Relaxed structures from a DFT study of the reaction WF5* → WF4* + F* (further dissociation; following WF6 → WF5* + F*; the grafted W is bonded to three Ru of the surface) on bare Ru(0001)

They can include metastable forms and reference structures, such as a clean host or a free molecule. Learned potentials proposed many of the starting structures, and made any amorphous part.

A slab (F6Ru64W), relaxed in r2SCAN+rVV10 with the first 32 atoms held:
71
Lattice="10.788 0 0 -5.394 9.3427 0 0 0 22.5" pbc="T T F"
Ru 0 1.557 6
Ru 2.697 1.557 6
Ru 5.394 1.557 6
Ru 8.091 1.557 6
Ru -1.348 3.893 6
Ru 1.349 3.893 6
Ru 4.046 3.893 6
Ru 6.743 3.893 6
Ru -2.697 6.229 6
Ru 0 6.229 6
Ru 2.697 6.229 6
Ru 5.394 6.229 6
Ru -4.045 8.564 6
Ru -1.348 8.564 6
Ru 1.349 8.564 6
Ru 4.046 8.564 6
Ru 1.349 0.779 8.126
Ru 4.045 0.779 8.126
Ru 6.743 0.779 8.126
Ru 9.44 0.779 8.126
Ru 0 3.114 8.126
Ru 2.697 3.114 8.126
Ru 5.394 3.114 8.126
Ru 8.091 3.114 8.126
Ru -1.348 5.45 8.126
Ru 1.349 5.45 8.126
Ru 4.046 5.45 8.126
Ru 6.743 5.45 8.126
Ru -2.697 7.786 8.126
Ru 0 7.786 8.126
Ru 2.697 7.786 8.126
Ru 5.394 7.786 8.126
Ru -0.005 1.55 10.245
Ru 2.703 1.558 10.248
Ru -1.353 3.895 10.245
Ru 1.345 3.903 10.244
Ru -2.695 6.235 10.227
Ru 2.698 6.229 10.242
Ru 5.394 1.564 10.251
Ru 8.087 1.557 10.262
Ru 4.049 3.892 10.28
Ru 6.749 3.895 10.253
Ru -0.004 6.23 10.254
Ru 5.397 6.224 10.255
Ru -4.042 8.568 10.297
Ru -1.352 8.553 10.265
Ru 1.344 8.571 10.276
Ru 4.043 8.573 10.25
Ru 1.362 0.815 12.3
Ru 4.061 0.777 12.288
Ru 6.74 0.801 12.298
Ru 9.406 0.799 12.291
Ru 0.003 3.075 12.289
Ru 2.683 3.083 12.296
Ru 5.411 3.11 12.3
Ru 8.079 3.11 12.306
Ru 1.379 5.446 12.311
Ru 6.763 5.435 12.298
Ru 4.059 5.479 12.294
Ru -2.702 7.789 12.308
Ru -0.003 7.841 12.334
Ru 2.736 7.796 12.294
Ru 5.375 7.763 12.303
Ru -1.399 5.438 12.461
F 1.37 2.366 13.941
F 4.006 6.994 13.944
F 1.197 5.398 14.52
W -0.714 5.775 14.615
F -0.06 7.598 14.606
F -0.867 4.148 15.47
F -2.18 6.434 15.525

A slab (F6Ru64W), relaxed in r2SCAN+rVV10 with the first 32 atoms held:
71
Lattice="10.788 0 0 -5.394 9.3427 0 0 0 22.5" pbc="T T F"
Ru 0 1.557 6
Ru 2.697 1.557 6
Ru 5.394 1.557 6
Ru 8.091 1.557 6
Ru -1.348 3.893 6
Ru 1.349 3.893 6
Ru 4.046 3.893 6
Ru 6.743 3.893 6
Ru -2.697 6.229 6
Ru 0 6.229 6
Ru 2.697 6.229 6
Ru 5.394 6.229 6
Ru -4.045 8.564 6
Ru -1.348 8.564 6
Ru 1.349 8.564 6
Ru 4.046 8.564 6
Ru 1.349 0.779 8.126
Ru 4.045 0.779 8.126
Ru 6.743 0.779 8.126
Ru 9.44 0.779 8.126
Ru 0 3.114 8.126
Ru 2.697 3.114 8.126
Ru 5.394 3.114 8.126
Ru 8.091 3.114 8.126
Ru -1.348 5.45 8.126
Ru 1.349 5.45 8.126
Ru 4.046 5.45 8.126
Ru 6.743 5.45 8.126
Ru -2.697 7.786 8.126
Ru 0 7.786 8.126
Ru 2.697 7.786 8.126
Ru 5.394 7.786 8.126
Ru 5.395 1.566 10.243
Ru -1.353 3.895 10.242
Ru -2.701 6.232 10.22
Ru 2.699 6.228 10.245
Ru 5.395 6.221 10.25
Ru -1.355 8.549 10.243
Ru 0.003 1.547 10.263
Ru 2.689 1.565 10.267
Ru 8.089 1.559 10.271
Ru 1.347 3.896 10.268
Ru 4.04 3.887 10.265
Ru 6.753 3.896 10.251
Ru -0.003 6.226 10.263
Ru -4.042 8.571 10.277
Ru 1.347 8.567 10.26
Ru 4.04 8.576 10.251
Ru 1.355 0.781 12.297
Ru 4.051 0.776 12.303
Ru 6.722 0.781 12.303
Ru 9.441 0.798 12.293
Ru 0.004 3.067 12.327
Ru 2.71 3.101 12.297
Ru 5.402 3.139 12.292
Ru 8.065 3.108 12.307
Ru 1.381 5.448 12.318
Ru 6.761 5.438 12.295
Ru 4.052 5.46 12.297
Ru -2.719 7.775 12.298
Ru -0.011 7.833 12.297
Ru 2.745 7.778 12.291
Ru 5.382 7.779 12.303
Ru -1.394 5.463 12.461
F 5.406 0.015 13.936
F 3.992 7.005 13.937
F -0.111 3.334 14.617
W -0.76 5.156 14.627
F 1.146 5.541 14.557
F -2.244 4.493 15.506
F -0.943 6.789 15.467

A slab (F6Ru64W), relaxed in r2SCAN+rVV10 with the first 32 atoms held:
71
Lattice="10.788 0 0 -5.394 9.3427 0 0 0 22.5" pbc="T T F"
Ru 0 1.557 6
Ru 2.697 1.557 6
Ru 5.394 1.557 6
Ru 8.091 1.557 6
Ru -1.348 3.893 6
Ru 1.349 3.893 6
Ru 4.046 3.893 6
Ru 6.743 3.893 6
Ru -2.697 6.229 6
Ru 0 6.229 6
Ru 2.697 6.229 6
Ru 5.394 6.229 6
Ru -4.045 8.564 6
Ru -1.348 8.564 6
Ru 1.349 8.564 6
Ru 4.046 8.564 6
Ru 1.349 0.779 8.126
Ru 4.045 0.779 8.126
Ru 6.743 0.779 8.126
Ru 9.44 0.779 8.126
Ru 0 3.114 8.126
Ru 2.697 3.114 8.126
Ru 5.394 3.114 8.126
Ru 8.091 3.114 8.126
Ru -1.348 5.45 8.126
Ru 1.349 5.45 8.126
Ru 4.046 5.45 8.126
Ru 6.743 5.45 8.126
Ru -2.697 7.786 8.126
Ru 0 7.786 8.126
Ru 2.697 7.786 8.126
Ru 5.394 7.786 8.126
Ru 5.394 1.561 10.221
Ru -1.353 3.895 10.226
Ru -2.7 6.23 10.231
Ru 2.693 6.227 10.247
Ru 4.045 8.571 10.249
Ru 8.089 1.549 10.265
Ru 0.001 1.553 10.262
Ru 2.689 1.554 10.263
Ru 1.341 3.9 10.26
Ru 4.048 3.894 10.272
Ru 6.742 3.902 10.253
Ru -0.005 6.225 10.254
Ru 5.396 6.226 10.25
Ru -4.049 8.568 10.275
Ru -1.359 8.557 10.27
Ru 1.352 8.572 10.285
Ru 1.352 0.794 12.297
Ru 4.043 0.794 12.308
Ru 6.723 0.807 12.303
Ru 9.443 0.814 12.295
Ru -0.014 3.078 12.297
Ru 2.665 3.108 12.287
Ru 5.403 3.091 12.306
Ru 8.111 3.128 12.294
Ru 1.381 5.422 12.323
Ru 6.763 5.443 12.296
Ru 4.045 5.478 12.293
Ru -2.726 7.788 12.297
Ru -0.004 7.813 12.315
Ru 2.745 7.781 12.292
Ru 5.38 7.775 12.31
Ru -1.396 5.426 12.462
F 5.361 1.468 13.94
F 4.008 7.008 13.942
F -0.083 7.673 14.548
F 1.205 5.488 14.565
W -0.707 5.832 14.608
F -0.843 4.221 15.5
F -2.18 6.501 15.496

A slab (F6Ru64W), relaxed in r2SCAN+rVV10 with the first 32 atoms held:
71
Lattice="10.788 0 0 -5.394 9.3427 0 0 0 22.5" pbc="T T F"
Ru 0 1.557 6
Ru 2.697 1.557 6
Ru 5.394 1.557 6
Ru 8.091 1.557 6
Ru -1.348 3.893 6
Ru 1.348 3.893 6
Ru 4.045 3.893 6
Ru 6.743 3.893 6
Ru -2.697 6.228 6
Ru 0 6.228 6
Ru 2.697 6.228 6
Ru 5.394 6.228 6
Ru -4.045 8.564 6
Ru -1.348 8.564 6
Ru 1.348 8.564 6
Ru 4.045 8.564 6
Ru 1.348 0.779 8.126
Ru 4.045 0.779 8.126
Ru 6.743 0.779 8.126
Ru 9.44 0.779 8.126
Ru 0 3.114 8.126
Ru 2.697 3.114 8.126
Ru 5.394 3.114 8.126
Ru 8.091 3.114 8.126
Ru -1.348 5.45 8.126
Ru 1.348 5.45 8.126
Ru 4.045 5.45 8.126
Ru 6.743 5.45 8.126
Ru -2.697 7.786 8.126
Ru 0 7.786 8.126
Ru 2.697 7.786 8.126
Ru 5.394 7.786 8.126
Ru 0.003 1.559 10.227
Ru -1.351 3.893 10.244
Ru -2.707 6.232 10.245
Ru 0.004 6.224 10.245
Ru 2.695 6.233 10.242
Ru -1.348 8.574 10.247
Ru 2.684 1.564 10.264
Ru 5.397 1.559 10.252
Ru 8.095 1.564 10.253
Ru 1.345 3.894 10.253
Ru 4.046 3.892 10.274
Ru 6.738 3.893 10.262
Ru 5.398 6.226 10.25
Ru -4.044 8.569 10.298
Ru 1.346 8.572 10.282
Ru 4.04 8.573 10.254
Ru 1.346 0.778 12.308
Ru 4.049 0.8 12.289
Ru 6.743 0.804 12.302
Ru 9.435 0.808 12.297
Ru 2.74 3.09 12.332
Ru 5.408 3.106 12.297
Ru 8.077 3.11 12.305
Ru 6.741 5.415 12.291
Ru -1.385 5.48 12.291
Ru 1.358 5.485 12.313
Ru 4.071 5.485 12.296
Ru -2.665 7.788 12.298
Ru -0.04 7.795 12.296
Ru 2.725 7.789 12.292
Ru 5.36 7.786 12.304
Ru -0.04 3.084 12.458
F -1.307 7 13.941
F 4.023 6.975 13.944
F 1.22 5.35 14.521
F 2.507 3.167 14.607
W 0.6 3.504 14.613
F 0.445 1.902 15.518
F -0.884 4.176 15.475
